Relaxed structures from a DFT study of a 4-layer stack of MoSe2 in AbA BcB CaC AbA stacking; sites lettered from the bottom, anions in capitals

They can include metastable forms, forms that only their symmetry keeps from distorting, and reference structures, such as a clean host or a free molecule. Many lattices were held, and may come from another functional.

A free-standing sheet (4 Mo and 8 Se atoms), relaxed in r2SCAN+rVV10:
12
Lattice="2.8598 -1.6511 0 2.8598 1.6511 0 0 0 37" pbc="T T F"
Se 0 0 6.983
Mo 1.907 0 8.643
Se 0 0 10.305
Se 1.907 0 13.555
Mo 3.813 0 15.216
Se 1.907 0 16.878
Se 3.813 0 20.122
Mo 0 0 21.782
Se 3.813 0 23.444
Se 0 0 26.696
Mo 1.907 0 28.357
Se 0 0 30.018

A free-standing sheet (4 Mo and 8 Se atoms), relaxed in rev-vdW-DF2:
12
Lattice="2.8525 -1.6469 0 2.8525 1.6469 0 0 0 38" pbc="T T F"
Se 0 0 7.551
Mo 1.902 0 9.229
Se 0 0 10.91
Se 1.902 0 14.063
Mo 3.803 0 15.742
Se 1.902 0 17.423
Se 3.803 0 20.577
Mo 0 0 22.256
Se 3.803 0 23.937
Se 0 0 27.091
Mo 1.902 0 28.771
Se 0 0 30.449

A free-standing sheet (4 Mo and 8 Se atoms), relaxed in LDA:
12
Lattice="2.8095 -1.6221 0 2.8095 1.6221 0 0 0 37" pbc="T T F"
Se 0 0 7.284
Mo 1.873 0 8.945
Se 0 0 10.611
Se 1.873 0 13.65
Mo 3.746 0 15.313
Se 1.873 0 16.978
Se 3.746 0 20.022
Mo 0 0 21.685
Se 3.746 0 23.35
Se 0 0 26.391
Mo 1.873 0 28.054
Se 0 0 29.716
